Relaxed structures from a DFT study of O on S's site in free-standing monolayer SnS (puckered)

They can include metastable forms and reference structures, such as a clean host or a free molecule. Learned potentials proposed many of the starting structures, and made any amorphous part.

A slab (OS49Sn50, charge -2), relaxed in rev-vdW-DF2:
100
Lattice="20.2639 0 0 0 21.2164 0 0 0 19" pbc="T T F"
Sn 12.118 16.956 7.805
Sn 16.175 16.983 7.788
Sn 20.261 16.961 7.784
Sn 12.12 0.034 7.947
Sn 4.079 8.519 7.931
Sn 8.164 8.525 7.923
Sn 4.071 12.735 7.86
Sn 8.142 12.748 7.851
Sn 16.211 12.725 7.877
Sn 20.26 12.734 7.88
Sn 12.19 12.757 7.869
Sn 8.071 17.001 7.852
Sn 4.024 17.056 7.878
Sn 16.121 21.166 7.901
Sn 4.002 0.097 7.962
Sn 8.067 0.081 7.96
Sn 4.006 4.274 8.008
Sn 8.092 4.288 8.028
Sn 0.016 8.451 8.015
Sn 12.226 8.455 7.994
S 18.079 19.279 8.046
Sn 20.105 21.15 8.001
Sn 0.007 4.094 8.128
Sn 12.23 4.267 8.08
Sn 16.269 8.431 8.051
S 6.088 10.927 8.245
S 10.132 10.942 8.248
S 10.061 15.138 8.174
S 14.099 15.13 8.176
S 2.045 15.178 8.177
S 6.036 15.229 8.213
S 18.236 15.189 8.168
S 14.09 19.366 8.177
S 2.01 19.458 8.185
Sn 16.419 4.079 8.303
S 6.12 6.751 8.308
S 14.21 10.926 8.287
S 18.234 10.95 8.301
S 2.025 10.952 8.268
S 6.054 19.479 8.252
S 10.091 19.486 8.251
S 6.046 2.498 8.386
S 10.137 2.492 8.366
S 14.247 6.643 8.419
S 2.048 6.74 8.409
S 10.181 6.68 8.364
S 14.245 2.454 8.452
S 18.277 6.663 8.506
S 2.039 2.446 8.588
S 18.447 2.307 8.889
O 19.902 20.796 10.078
S 12.068 17.24 10.344
S 16.144 17.22 10.334
S 0.019 17.27 10.331
S 16.106 0.059 10.45
S 4.06 13.1 10.407
S 8.077 13.096 10.401
S 12.136 13.084 10.414
S 16.209 13.138 10.417
S 20.261 13.122 10.423
S 8.072 17.312 10.401
S 3.972 17.38 10.442
S 4.029 0.287 10.533
S 12.135 0.298 10.518
S 8.065 0.35 10.527
S 4.12 4.697 10.541
S 4.081 8.903 10.483
S 8.141 8.876 10.474
S 12.178 8.882 10.531
S 8.118 4.613 10.584
S 12.181 4.571 10.64
S 0.017 8.901 10.559
S 16.231 8.871 10.593
S 0.132 4.643 10.675
Sn 18.227 14.965 10.749
Sn 1.903 19.21 10.731
Sn 18.376 19.282 10.677
S 16.25 4.577 10.813
Sn 2.057 10.698 10.841
Sn 6.125 10.688 10.816
Sn 10.165 10.702 10.82
Sn 2.019 14.939 10.753
Sn 6.086 14.897 10.773
Sn 10.158 14.926 10.756
Sn 14.204 14.983 10.756
Sn 10.122 19.056 10.803
Sn 14.288 19.129 10.773
Sn 6.003 19.169 10.815
Sn 5.959 2.116 10.942
Sn 10.117 2.112 10.911
Sn 10.156 6.385 10.93
Sn 6.116 6.475 10.883
Sn 14.198 10.688 10.859
Sn 18.257 10.691 10.873
Sn 14.279 1.944 10.972
Sn 14.237 6.352 10.996
Sn 2.099 6.453 10.983
Sn 18.302 6.35 11.069
Sn 19.359 1.381 11.216
Sn 1.989 2.309 11.181
